Relaxed point defects in Hg3TeS2 (Cc)

Each is one defect in a periodic cell, named by the atoms that it adds and removes. Nearby atoms may have rearranged, and its site needn't be the most stable one. Unless it was free, the lattice is the bulk crystal's, which may come from another functional.

One Hg vacancy (Hg23S16Te8), relaxed in r2SCAN+rVV10:
47
Lattice="-6.2067 6.4839 7.0387 -6.2067 -6.4839 7.0387 27.3319 0 -14.0867" pbc="T T T"
Hg 22.245 1.251 -10.372
Te 21.032 -0.816 -8.911
Hg 17.546 1.268 -7.155
Hg 20.966 -5.604 -6.933
Hg 17.776 -3.017 -6.864
Te 20.214 0.493 -6.576
S 20.159 -3.314 -6.219
S 19.92 5.176 -6.179
S 16.342 -1.021 -6.14
S 16.296 3.061 -5.898
Hg 8.691 -1.141 -3.741
Hg 16.125 -1.003 -3.591
Hg 12.325 1.679 -3.579
Hg 12.559 -3.288 -3.413
Hg 16.652 2.496 -2.759
S 7.631 1.078 -2.652
Te 11.277 -0.924 -2.646
S 14.799 1.039 -2.58
S 14.97 -3.048 -2.541
S 11.202 3.559 -2.478
Hg 7.56 0.751 -0.103
Hg 7.837 -3.239 -0.042
Hg 11.164 -1.414 0.091
Hg 3.876 -1.287 0.235
Hg 7.777 4.956 0.23
Hg 4.121 3.702 0.463
Te 6.398 -5.509 0.841
Te 2.603 1.138 0.804
S 2.601 -3.393 0.926
S 6.373 -1.218 1
Te 10.116 1.095 0.963
S 6.405 2.975 0.972
Hg -1.413 -0.713 3.297
Hg -1.072 3.1 3.327
Hg 2.652 -3.221 3.489
Hg 6.326 -0.814 3.52
Hg 2.448 1.247 3.579
Hg -1.023 -5.082 4.241
S -2.502 1.211 4.434
S 4.94 1.193 4.374
S -2.337 -2.997 4.532
Te 1.171 -1.09 4.488
S 1.293 3.371 4.46
Hg -2.471 0.912 7.035
Hg -6.067 3.1 7.118
S -3.817 -1.107 7.81
Te -8.542 -1.058 11.447
